Relaxed point defects in CaAlRh (Pnma)

Each is one defect in a periodic cell, named by the atoms that it adds and removes. Nearby atoms may have rearranged, and its site needn't be the most stable one. Unless it was free, the lattice is the bulk crystal's, which may come from another functional.

One Ca vacancy (Al16Ca15Rh16), relaxed in r2SCAN:
47
Lattice="-7.1262 0 7.7932 7.1262 -8.3568 0 14.2524 -16.7137 15.5864" pbc="T T T"
Rh 5.651 -7.312 0.913
Ca 3.397 -5.213 1.336
Ca 6.984 -9.305 2.646
Rh 2.062 -3.115 2.967
Al 4.545 -7.312 3.37
Al 2.542 -5.224 4.366
Rh 5.01 -9.391 4.78
Ca 0.13 -3.173 5.264
Ca 3.72 -7.312 6.39
Rh 1.476 -5.242 6.866
Al 6.135 -9.315 7.192
Al -1.013 -5.22 7.33
Al 8.161 -11.507 8.284
Al 1.038 -7.312 8.313
Rh 12.762 -15.669 8.703
Rh 5.681 -11.475 8.705
Ca 10.551 -13.593 9.161
Ca 3.425 -9.389 9.161
Ca 14.112 -17.748 10.273
Ca 6.984 -13.677 10.439
Rh 9.188 -11.51 10.76
Rh 2.15 -7.312 10.802
Al 11.724 -15.669 11.186
Al 4.574 -11.502 11.18
Al 9.662 -13.569 12.196
Al 2.536 -9.412 12.196
Rh 12.159 -17.753 12.612
Rh 5.01 -13.591 12.573
Ca 7.256 -11.452 13.057
Ca 10.793 -15.669 14.192
Ca 3.724 -11.522 14.206
Rh 8.591 -13.545 14.609
Rh 1.465 -9.436 14.609
Al 6.135 -13.666 14.985
Al 13.239 -17.761 15.123
Al 8.069 -15.669 15.906
Al 15.287 -19.831 16.077
Rh 12.807 -19.863 16.498
Ca 10.524 -17.769 16.922
Ca 14.112 -21.947 18.067
Rh 9.188 -15.669 18.513
Al 11.7 -19.836 18.973
Al 9.668 -17.757 19.952
Rh 12.159 -21.942 20.405
Ca 7.27 -15.669 20.851
Ca 10.851 -19.817 21.999
Rh 8.602 -17.74 22.452

One Rh vacancy (Al16Ca16Rh15), relaxed in r2SCAN:
47
Lattice="-7.1262 0 7.7932 7.1262 -8.3568 0 14.2524 -16.7137 15.5864" pbc="T T T"
Rh 5.618 -7.312 0.94
Ca 3.407 -5.225 1.353
Ca 6.955 -9.418 2.506
Rh 2.063 -3.133 2.948
Al 4.588 -7.312 3.418
Al 2.572 -5.221 4.376
Rh 5.075 -9.387 4.824
Ca 0.139 -3.133 5.263
Ca 3.715 -7.312 6.438
Rh 1.485 -5.234 6.856
Al 6.114 -9.385 7.329
Al -1.024 -5.223 7.286
Al 0.877 -7.312 8.088
Al 8.131 -11.508 8.273
Rh 5.627 -11.489 8.736
Rh 12.744 -15.669 8.755
Ca 10.5 -13.631 9.223
Ca 3.374 -9.35 9.223
Ca 14.098 -17.786 10.318
Ca 6.955 -13.564 10.299
Rh 9.189 -11.491 10.741
Al 11.803 -15.669 11.219
Al 4.557 -11.502 11.218
Al 9.69 -13.407 12.28
Al 2.563 -9.574 12.28
Rh 12.14 -17.743 12.613
Rh 5.075 -13.594 12.617
Ca 7.265 -11.491 13.056
Ca 0.152 -7.312 13.083
Ca 10.831 -15.669 14.206
Ca 3.75 -11.557 14.281
Rh 8.611 -13.571 14.646
Rh 1.485 -9.411 14.646
Al 13.228 -17.758 15.079
Al 6.114 -13.596 15.122
Al 15.257 -19.83 16.066
Al 8.136 -15.669 16.069
Rh 12.753 -19.849 16.529
Ca 10.534 -17.756 16.939
Ca 14.098 -21.909 18.111
Rh 9.214 -15.669 18.541
Al 11.684 -19.836 19.011
Al 9.698 -17.761 19.963
Rh 12.14 -21.952 20.406
Ca 7.298 -15.669 20.775
Ca 10.876 -19.782 22.074
Rh 8.611 -17.748 22.442

One Al vacancy (Al15Ca16Rh16), relaxed in r2SCAN:
47
Lattice="-7.1262 0 7.7932 7.1262 -8.3568 0 14.2524 -16.7137 15.5864" pbc="T T T"
Rh 5.551 -7.312 0.794
Ca 3.422 -5.252 1.354
Ca 7.085 -9.206 2.375
Rh 2.09 -3.116 2.925
Al 4.587 -7.312 3.328
Al 2.533 -5.172 4.391
Rh 5.033 -9.359 4.77
Ca 0.122 -3.11 5.224
Ca 3.644 -7.312 6.391
Rh 1.464 -5.112 6.786
Al -1.055 -5.177 7.233
Al 6.064 -9.433 7.311
Al 8.129 -11.5 8.269
Rh 12.796 -15.669 8.673
Rh 5.642 -11.511 8.741
Ca 10.502 -13.673 9.214
Ca 3.376 -9.309 9.214
Ca 7.085 -13.775 10.168
Ca 14.135 -17.789 10.325
Rh 9.216 -11.509 10.718
Al 11.938 -15.669 11.159
Al 4.58 -11.519 11.187
Rh 9.512 -15.669 11.268
Al 9.629 -13.448 12.285
Al 2.503 -9.534 12.285
Rh 12.136 -17.762 12.575
Rh 5.033 -13.622 12.563
Ca 7.248 -11.514 13.017
Ca 0.11 -7.312 13.123
Ca 10.791 -15.669 14.143
Ca 3.699 -11.543 14.259
Rh 8.563 -13.581 14.717
Rh 1.437 -9.4 14.717
Al 13.197 -17.804 15.026
Al 6.064 -13.548 15.104
Al 15.255 -19.839 16.062
Al 8.168 -15.669 16.139
Rh 12.768 -19.827 16.534
Ca 10.548 -17.729 16.94
Ca 14.135 -21.906 18.118
Rh 9.2 -15.669 18.632
Al 11.706 -19.819 18.98
Al 9.659 -17.809 19.977
Rh 12.136 -21.933 20.368
Ca 7.317 -15.669 21.015
Ca 10.825 -19.796 22.052
Rh 8.591 -17.869 22.373
